Relaxed crystal structures

BaTaTe3 (P63/mmc), relaxed in r2SCAN+rVV10:
{"group": "P6_3/mmc", "cell": {"a": 7.756, "c": 6.156}, "sites": [["Ba", "2d", "1/3", "2/3", 0.75], ["Ta", "2a", 0, 0, 0], ["Te", "6h", 0.1752, 0.3504, 0.25]]}

Ta4SiTe4 (P4/mcc), relaxed in r2SCAN+rVV10:
{"group": "P4/mcc", "cell": {"a": 10.537, "c": 4.796}, "sites": [["Si", "2a", 0, 0, 0.25], ["Ta", "8m", 0.2005, 0.9171, 0], ["Te", "8m", 0.347, 0.1438, 0]]}

NiTa4Te4 (P4/mcc), relaxed in r2SCAN+rVV10:
{"group": "P4/mcc", "cell": {"a": 10.502, "c": 4.734}, "sites": [["Ni", "2a", 0, 0, 0.25], ["Ta", "8m", 0.2038, 0.9164, 0], ["Te", "8m", 0.3491, 0.145, 0]]}

Ta4PTe4 (P4/mcc), relaxed in r2SCAN+rVV10:
{"group": "P4/mcc", "cell": {"a": 10.458, "c": 4.8}, "sites": [["P", "2a", 0, 0, 0.25], ["Ta", "8m", 0.1966, 0.9188, 0], ["Te", "8m", 0.3483, 0.1446, 0]]}

CoTaTe2 (P21/c), relaxed in r2SCAN+rVV10:
{"group": "P2_1/c", "cell": {"a": 8.592, "b": 6.297, "c": 7.77, "beta": 119.64}, "sites": [["Ta", "4e", -0.0154, 0.025, 0.2959], ["Co", "4e", 0.1028, 0.1518, 0.0433], ["Te", "4e", 0.3103, 0.25, 0.4048], ["Te", "4e", 0.2276, 0.7558, 0.0823]]}

Ta4AsTe4 (P4/mcc), relaxed in r2SCAN+rVV10:
{"group": "P4/mcc", "cell": {"a": 10.482, "c": 4.887}, "sites": [["As", "2a", 0, 0, 0.25], ["Ta", "8m", 0.2025, 0.9165, 0], ["Te", "8m", 0.3492, 0.1452, 0]]}

Ta4PTe4 (P4/mcc), relaxed in PBEsol:
{"group": "P4/mcc", "cell": {"a": 10.422, "c": 4.789}, "sites": [["P", "2a", 0, 0, 0.25], ["Ta", "8m", 0.197, 0.9185, 0], ["Te", "8m", 0.3483, 0.1436, 0]]}

Ta4PTe4 (Pbam), relaxed in r2SCAN+rVV10:
{"group": "Pbam", "cell": {"a": 10.564, "b": 18.455, "c": 4.796}, "sites": [["P", "4e", 0, 0, 0.2501], ["Ta", "4g", 0.098, 0.1063, 0], ["Ta", "4g", 0.1865, 0.9433, 0], ["Ta", "4h", 0.2022, 0.0347, 0.5], ["Ta", "4h", 0.9365, 0.1147, 0.5], ["Te", "4g", 0.3563, 0.064, 0], ["Te", "4g", 0.8917, 0.2048, 0], ["Te", "4h", 0.1731, 0.1874, 0.5], ["Te", "4h", 0.3331, 0.8995, 0.5]]}

Ta4PTe4 (Pmmn), relaxed in r2SCAN+rVV10:
{"group": "Pmmn", "origin": 2, "cell": {"a": 3.569, "b": 20.191, "c": 6.165}, "sites": [["P", "2b", 0.25, 0.75, 0.0888], ["Ta", "4e", 0.25, 0.1757, 0.7703], ["Ta", "4e", 0.25, 0.8217, 0.773], ["Te", "4e", 0.25, 0.0831, 0.0871], ["Te", "4e", 0.25, 0.911, 0.4248]]}
